Relaxed structures from a DFT study of Ga on P's site at the perfect screw dislocation in InP (F-43m)

They can include metastable forms and reference structures, such as a clean host or a free molecule. Learned potentials proposed many of the starting structures, and made any amorphous part.

The defect in the perfect supercell (GaIn288P287), relaxed in r2SCAN:
576
Lattice="21.7031 -20.4618 0 21.7031 20.4618 0 0 0 16.707" pbc="T T T"
P 21.709 -17.899 0
In 24.119 -17.048 0
P 16.876 -14.505 -0.001
P 24.114 -14.491 0
In 19.286 -13.647 0
In 26.524 -13.639 0.001
P 12.057 -11.091 -0.001
P 19.286 -11.088 0
P 26.518 -11.082 0
In 14.467 -10.236 -0.001
In 21.695 -10.232 0
In 28.925 -10.226 0.007
P 14.466 -7.676 -0.001
P 21.693 -7.674 0
P 28.917 -7.674 0.002
In 9.649 -6.82 -0.001
In 16.875 -6.821 -0.001
In 24.103 -6.819 0
In 31.312 -6.788 0.04
P 9.651 -4.262 -0.001
P 16.874 -4.262 -0.001
P 24.099 -4.262 -0.001
P 31.269 -4.249 0.049
P 38.671 -4.246 0.034
In 4.838 -3.405 0
In 12.06 -3.407 -0.001
In 19.284 -3.408 -0.001
In 26.51 -3.409 -0.001
P 26.52 -0.852 0
P 33.755 -0.906 0.006
P 4.832 -0.847 0
P 12.059 -0.848 -0.001
P 19.288 -0.849 -0.001
P 41.011 -0.846 0.001
In 0.012 0.007 0
In 7.242 0.006 0
In 14.469 0.007 -0.001
In 21.7 0.002 -0.001
P 7.24 2.565 0
P 14.469 2.567 -0.001
P 21.702 2.56 -0.001
P 28.936 2.555 -0.002
In 9.65 3.419 0
In 24.114 3.411 -0.001
P 9.649 5.98 0.001
P 24.116 5.969 -0.001
In 12.059 6.836 -0.001
In 19.297 6.825 -0.001
P 12.058 9.403 0
P 19.298 9.382 0
P 26.529 9.379 -0.001
In 14.476 10.236 0.01
In 21.711 10.236 -0.001
In 28.94 10.231 -0.001
P 14.497 12.83 0.043
P 21.713 12.793 0.001
P 28.942 12.789 -0.001
In 24.125 13.647 0.001
In 16.934 13.677 0.005
P 24.133 16.204 0.002
In 19.358 17.061 0.023
In 33.717 -3.516 0.06
In 20.496 -17.054 2.088
P 20.494 -14.496 2.088
P 27.732 -14.489 2.089
In 15.672 -13.649 2.087
In 22.905 -13.642 2.088
P 15.671 -11.089 2.088
P 22.901 -11.085 2.089
P 30.14 -11.078 2.09
In 10.853 -10.235 2.087
In 18.081 -10.234 2.088
In 25.311 -10.231 2.09
In 32.549 -10.221 2.096
P 10.853 -7.676 2.087
P 18.079 -7.675 2.088
P 25.305 -7.674 2.09
P 32.548 -7.666 2.096
In 13.262 -6.821 2.087
In 20.489 -6.82 2.088
In 27.713 -6.817 2.093
In 34.948 -6.789 2.133
P 6.04 -4.261 2.088
P 13.262 -4.262 2.087
P 20.485 -4.262 2.088
P 27.682 -4.262 2.105
In 8.449 -3.407 2.088
In 15.671 -3.407 2.086
In 22.895 -3.408 2.087
In 30.082 -3.401 2.121
In 37.383 -3.415 2.083
P 22.902 -0.851 2.088
P 37.379 -0.857 2.086
P 1.217 -0.848 2.089
P 8.446 -0.849 2.088
P 15.672 -0.848 2.087
P 30.132 -0.846 2.094
In 3.626 0.005 2.089
In 10.855 0.005 2.088
In 18.083 0.005 2.087
In 25.315 0.001 2.087
In 32.554 -0.012 2.079
In 39.79 -0.006 2.086
P 3.622 2.562 2.088
P 10.854 2.565 2.088
P 18.084 2.564 2.086
P 25.318 2.559 2.087
P 32.551 2.551 2.087
P 39.789 2.553 2.087
In 6.032 3.415 2.089
In 13.264 3.419 2.087
In 20.497 3.413 2.087
In 27.731 3.41 2.085
In 34.966 3.395 2.082
P 13.263 5.98 2.087
P 20.499 5.971 2.087
P 27.731 5.968 2.086
P 34.965 5.957 2.086
In 8.439 6.826 2.091
In 15.675 6.827 2.086
In 22.912 6.823 2.087
In 30.144 6.817 2.084
P 15.682 9.39 2.094
P 22.913 9.38 2.087
P 30.145 9.375 2.086
In 18.1 10.235 2.091
In 25.325 10.233 2.087
P 18.1 12.788 2.097
P 25.328 12.79 2.088
In 20.513 13.645 2.094
In 27.739 13.643 2.088
P 20.543 16.199 2.11
In 22.944 17.056 2.099
P 34.963 -4.25 2.163
P 21.704 -17.904 4.176
In 24.115 -17.051 4.176
P 16.878 -14.499 4.176
P 24.113 -14.493 4.176
In 19.288 -13.644 4.176
In 26.523 -13.639 4.177
P 12.057 -11.089 4.175
P 19.286 -11.086 4.177
P 26.522 -11.081 4.177
In 14.467 -10.234 4.176
In 21.696 -10.232 4.177
In 28.931 -10.224 4.179
P 14.466 -7.675 4.176
P 21.692 -7.674 4.177
P 28.928 -7.668 4.178
In 9.65 -6.821 4.176
In 16.875 -6.82 4.176
In 24.101 -6.819 4.178
In 31.338 -6.807 4.185
P 9.653 -4.263 4.175
P 16.872 -4.262 4.175
P 24.085 -4.262 4.182
P 31.332 -4.253 4.184
P 38.595 -4.259 4.177
In 4.842 -3.408 4.18
In 12.061 -3.408 4.176
In 19.28 -3.407 4.174
In 26.489 -3.405 4.188
In 33.747 -3.399 4.213
P 40.999 -0.853 4.176
P 4.831 -0.85 4.177
P 12.059 -0.849 4.176
P 19.285 -0.848 4.176
P 26.515 -0.848 4.178
P 33.752 -0.845 4.181
In 0.004 -0.001 4.176
In 7.241 0.003 4.177
In 14.469 0.005 4.176
In 21.697 0.003 4.175
In 28.927 0.008 4.178
In 36.17 -0.007 4.174
P 7.237 2.562 4.177
P 14.468 2.565 4.175
P 21.7 2.561 4.176
P 28.932 2.564 4.177
P 36.17 2.552 4.175
In 9.647 3.415 4.177
In 16.88 3.415 4.175
In 24.113 3.412 4.174
In 31.346 3.411 4.173
In 38.581 3.404 4.175
P 9.646 5.973 4.177
P 16.881 5.975 4.175
P 24.115 5.97 4.175
P 31.348 5.968 4.174
In 12.056 6.826 4.178
In 19.296 6.822 4.177
In 26.527 6.822 4.174
In 33.761 6.814 4.174
P 12.057 9.383 4.179
P 19.298 9.378 4.179
P 26.529 9.379 4.175
In 14.469 10.233 4.184
In 21.711 10.231 4.178
In 28.941 10.23 4.175
P 14.479 12.785 4.185
P 21.715 12.787 4.18
P 28.943 12.788 4.175
In 16.889 13.65 4.18
In 24.126 13.642 4.178
P 24.139 16.199 4.185
In 19.304 17.051 4.178
In 20.496 -17.054 6.265
P 20.495 -14.496 6.265
P 27.731 -14.491 6.265
In 15.673 -13.645 6.264
In 22.905 -13.641 6.265
P 15.671 -11.087 6.265
P 22.904 -11.084 6.265
P 30.14 -11.079 6.265
In 10.854 -10.235 6.264
In 18.08 -10.233 6.265
In 25.314 -10.229 6.265
In 32.55 -10.223 6.265
P 10.853 -7.676 6.265
P 18.077 -7.674 6.265
P 25.31 -7.672 6.265
P 32.554 -7.667 6.265
In 13.263 -6.821 6.265
In 20.487 -6.82 6.265
In 27.719 -6.814 6.265
In 34.968 -6.816 6.266
P 6.047 -4.264 6.265
P 13.263 -4.262 6.265
P 20.475 -4.262 6.265
P 27.71 -4.257 6.265
P 34.973 -4.264 6.265
In 8.454 -3.408 6.265
In 15.671 -3.407 6.265
In 22.881 -3.406 6.265
In 30.121 -3.404 6.265
In 37.385 -3.411 6.264
P 1.212 -0.851 6.265
P 8.446 -0.85 6.265
P 37.378 -0.854 6.264
P 15.672 -0.848 6.265
P 22.899 -0.849 6.265
P 30.133 -0.846 6.264
In 3.622 0.001 6.265
In 10.856 0.004 6.265
In 18.083 0.005 6.265
In 25.31 0.006 6.264
In 32.545 0.011 6.263
In 39.79 -0.004 6.264
P 3.619 2.559 6.265
P 10.854 2.562 6.265
P 18.084 2.564 6.265
P 25.315 2.563 6.264
P 32.549 2.566 6.264
P 39.789 2.554 6.264
In 6.029 3.413 6.265
In 13.264 3.415 6.265
In 20.497 3.412 6.265
In 27.727 3.416 6.264
In 34.966 3.406 6.264
P 13.264 5.973 6.265
P 20.499 5.969 6.265
P 27.73 5.973 6.264
P 34.965 5.964 6.264
In 8.438 6.825 6.265
In 15.676 6.822 6.265
In 22.912 6.82 6.265
In 30.143 6.821 6.264
P 15.681 9.377 6.266
P 22.915 9.377 6.265
P 30.145 9.378 6.264
In 18.092 10.234 6.265
In 25.327 10.23 6.265
P 18.095 12.79 6.265
P 25.33 12.787 6.265
In 20.507 13.644 6.265
In 27.741 13.64 6.265
P 20.511 16.199 6.264
In 22.921 17.053 6.265
In 31.338 -6.807 8.345
P 24.085 -4.262 8.348
P 31.332 -4.252 8.345
In 4.842 -3.408 8.349
In 26.49 -3.405 8.342
In 33.747 -3.398 8.317
P 33.752 -0.844 8.347
In 14.469 10.234 8.347
P 14.479 12.786 8.348
P 21.715 12.787 8.35
In 16.889 13.65 8.35
P 24.14 16.199 8.344
P 21.704 -17.904 8.353
In 24.115 -17.051 8.353
P 16.878 -14.498 8.353
P 24.113 -14.493 8.353
In 19.288 -13.644 8.353
In 26.523 -13.639 8.353
P 12.057 -11.088 8.354
P 19.286 -11.086 8.353
P 26.522 -11.081 8.353
In 14.467 -10.234 8.354
In 21.696 -10.232 8.353
In 28.931 -10.224 8.351
P 14.466 -7.675 8.354
P 21.692 -7.674 8.353
P 28.929 -7.668 8.352
In 9.65 -6.821 8.354
In 16.875 -6.82 8.354
In 24.101 -6.819 8.352
P 9.653 -4.263 8.354
P 16.872 -4.262 8.355
P 38.595 -4.259 8.352
In 12.061 -3.408 8.354
In 19.28 -3.407 8.356
P 41 -0.853 8.353
P 4.832 -0.85 8.352
P 12.06 -0.849 8.354
P 19.286 -0.848 8.354
P 26.515 -0.848 8.351
In 0.004 0 8.353
In 7.241 0.004 8.352
In 14.469 0.005 8.354
In 21.698 0.003 8.355
In 28.927 0.008 8.35
In 36.17 -0.007 8.355
P 7.238 2.562 8.353
P 14.469 2.565 8.355
P 21.701 2.561 8.354
P 28.932 2.565 8.351
P 36.17 2.552 8.353
In 9.647 3.415 8.353
In 16.88 3.416 8.355
In 24.113 3.412 8.355
In 31.345 3.412 8.354
In 38.581 3.404 8.354
P 9.646 5.973 8.353
P 16.881 5.975 8.356
P 24.115 5.97 8.354
P 31.347 5.97 8.354
In 12.056 6.826 8.352
In 19.296 6.822 8.353
In 26.528 6.822 8.355
In 33.761 6.815 8.355
P 12.057 9.384 8.352
P 19.298 9.378 8.351
P 26.529 9.379 8.354
In 21.711 10.231 8.352
In 28.941 10.23 8.354
P 28.943 12.788 8.354
In 24.126 13.642 8.351
In 19.304 17.052 8.351
In 20.496 -17.054 10.441
P 20.495 -14.496 10.441
P 27.732 -14.489 10.441
In 15.672 -13.648 10.442
In 22.905 -13.642 10.441
P 15.671 -11.089 10.442
P 22.902 -11.085 10.441
P 30.14 -11.078 10.44
In 10.853 -10.234 10.442
In 18.081 -10.233 10.441
In 25.311 -10.23 10.44
In 32.549 -10.221 10.434
P 10.853 -7.676 10.442
P 18.079 -7.675 10.442
P 25.306 -7.674 10.44
P 32.548 -7.666 10.434
In 13.263 -6.821 10.442
In 20.489 -6.82 10.442
In 27.714 -6.816 10.437
In 34.948 -6.786 10.4
P 6.04 -4.261 10.441
P 13.262 -4.262 10.443
P 20.485 -4.262 10.442
P 27.682 -4.262 10.425
P 34.962 -4.248 10.368
In 8.449 -3.407 10.441
In 15.671 -3.407 10.443
In 22.895 -3.408 10.443
In 30.083 -3.4 10.408
In 37.382 -3.414 10.445
P 22.902 -0.851 10.442
P 37.379 -0.857 10.442
P 1.218 -0.848 10.44
P 8.446 -0.849 10.441
P 15.673 -0.848 10.443
P 30.131 -0.845 10.434
In 3.626 0.005 10.44
In 10.855 0.005 10.442
In 18.083 0.005 10.443
In 25.315 0.001 10.442
In 32.552 -0.007 10.446
In 39.79 -0.006 10.443
P 3.622 2.562 10.441
P 10.854 2.565 10.442
P 18.085 2.564 10.444
P 25.318 2.559 10.442
P 32.551 2.554 10.44
P 39.789 2.553 10.442
In 6.032 3.415 10.441
In 13.264 3.419 10.443
In 20.498 3.413 10.443
In 27.731 3.41 10.444
In 34.966 3.396 10.446
P 13.263 5.98 10.443
P 20.499 5.971 10.442
P 27.732 5.968 10.443
P 34.965 5.957 10.443
In 8.439 6.827 10.439
In 15.675 6.828 10.445
In 22.912 6.823 10.443
In 30.144 6.817 10.445
P 15.681 9.391 10.438
P 22.913 9.38 10.442
P 30.145 9.376 10.443
In 18.1 10.236 10.44
In 25.325 10.233 10.442
P 18.1 12.788 10.434
P 25.328 12.79 10.441
In 20.513 13.645 10.436
In 27.739 13.643 10.441
P 20.544 16.199 10.418
In 22.944 17.056 10.43
P 21.709 -17.898 12.529
In 24.119 -17.047 12.53
P 16.876 -14.504 12.53
P 24.114 -14.491 12.53
In 19.286 -13.647 12.53
In 26.524 -13.638 12.529
P 12.057 -11.09 12.53
P 19.286 -11.088 12.53
P 26.519 -11.082 12.529
In 14.467 -10.235 12.53
In 21.696 -10.232 12.53
In 28.926 -10.226 12.523
P 14.466 -7.676 12.53
P 21.693 -7.674 12.53
P 28.918 -7.673 12.528
In 9.649 -6.82 12.53
In 16.876 -6.821 12.53
In 24.103 -6.819 12.53
In 31.313 -6.786 12.491
P 9.651 -4.262 12.53
P 16.874 -4.262 12.531
P 24.099 -4.262 12.53
P 31.272 -4.247 12.481
P 38.672 -4.246 12.493
In 33.719 -3.505 12.47
In 4.838 -3.405 12.529
In 12.06 -3.407 12.531
In 19.284 -3.408 12.531
In 26.51 -3.409 12.53
P 26.52 -0.852 12.53
P 33.753 -0.899 12.518
P 4.832 -0.847 12.529
P 12.059 -0.848 12.53
P 19.288 -0.849 12.531
P 41.012 -0.846 12.528
In 0.012 0.007 12.529
In 7.242 0.006 12.53
In 14.469 0.007 12.531
In 21.7 0.002 12.531
In 28.935 -0.004 12.531
In 36.165 -0.038 12.543
P 36.169 2.531 12.532
P 7.24 2.566 12.53
P 14.469 2.567 12.531
P 21.702 2.56 12.53
P 28.936 2.555 12.53
In 9.65 3.42 12.53
In 16.88 3.418 12.532
In 24.114 3.411 12.531
In 31.352 3.398 12.534
In 38.578 3.396 12.531
P 9.649 5.981 12.529
P 16.882 5.979 12.533
P 24.116 5.969 12.53
P 31.349 5.959 12.532
In 12.059 6.836 12.531
In 19.297 6.825 12.531
In 26.528 6.822 12.531
In 33.761 6.812 12.531
P 12.058 9.404 12.53
P 19.298 9.383 12.53
P 26.529 9.379 12.53
In 14.476 10.239 12.522
In 21.711 10.236 12.53
In 28.94 10.231 12.531
P 14.494 12.834 12.494
P 21.713 12.793 12.528
P 28.942 12.789 12.53
In 24.125 13.647 12.529
In 16.933 13.677 12.525
P 24.133 16.204 12.527
In 19.359 17.061 12.505
In 20.499 -17.051 14.618
P 20.496 -14.493 14.618
P 27.734 -14.486 14.618
In 15.671 -13.65 14.618
In 22.907 -13.64 14.618
P 15.671 -11.091 14.618
P 22.903 -11.082 14.618
P 30.132 -11.071 14.619
In 10.853 -10.235 14.618
In 18.081 -10.235 14.618
In 25.313 -10.228 14.618
In 32.541 -10.228 14.619
P 10.853 -7.676 14.618
P 18.079 -7.676 14.618
P 25.309 -7.672 14.618
P 32.497 -7.635 14.619
In 34.958 -7.099 14.624
In 13.262 -6.821 14.618
In 20.489 -6.821 14.618
In 27.717 -6.812 14.618
P 6.04 -4.26 14.618
P 13.263 -4.262 14.618
P 20.486 -4.263 14.618
P 27.716 -4.258 14.618
Ga 34.974 -4.078 14.616
In 37.46 -3.5 14.617
In 8.448 -3.406 14.618
In 15.671 -3.407 14.618
In 22.896 -3.409 14.618
In 30.136 -3.414 14.617
P 22.904 -0.851 14.618
P 30.14 -0.856 14.618
P 37.396 -0.895 14.617
P 1.218 -0.846 14.618
P 8.446 -0.847 14.618
P 15.673 -0.848 14.618
In 3.627 0.006 14.618
In 10.855 0.007 14.618
In 18.084 0.005 14.618
In 25.317 0 14.618
In 32.568 -0.038 14.617
In 39.791 -0.008 14.618
P 32.557 2.53 14.618
P 3.624 2.564 14.618
P 10.855 2.567 14.618
P 18.085 2.564 14.618
P 25.319 2.558 14.618
P 39.793 2.554 14.618
In 6.034 3.417 14.618
In 13.264 3.421 14.618
In 20.498 3.413 14.618
In 27.732 3.408 14.618
In 34.965 3.393 14.618
P 13.264 5.984 14.619
P 20.5 5.971 14.618
P 27.732 5.967 14.618
P 34.965 5.954 14.618
In 8.442 6.828 14.618
In 15.675 6.835 14.618
In 22.912 6.823 14.618
In 30.145 6.816 14.618
P 15.678 9.403 14.619
P 22.914 9.381 14.618
P 30.144 9.375 14.618
In 18.099 10.241 14.618
In 25.325 10.234 14.618
P 18.103 12.796 14.618
P 25.327 12.792 14.618
In 27.738 13.644 14.618
In 20.518 13.654 14.618
P 20.526 16.209 14.618
In 22.933 17.058 14.618
In 28.935 -0.004 16.705
In 36.165 -0.039 16.692
P 36.169 2.529 16.703
In 16.88 3.418 16.705
In 31.352 3.398 16.702
In 38.577 3.396 16.704
P 16.881 5.979 16.705
P 31.349 5.959 16.704
In 26.528 6.822 16.705
In 33.76 6.812 16.705
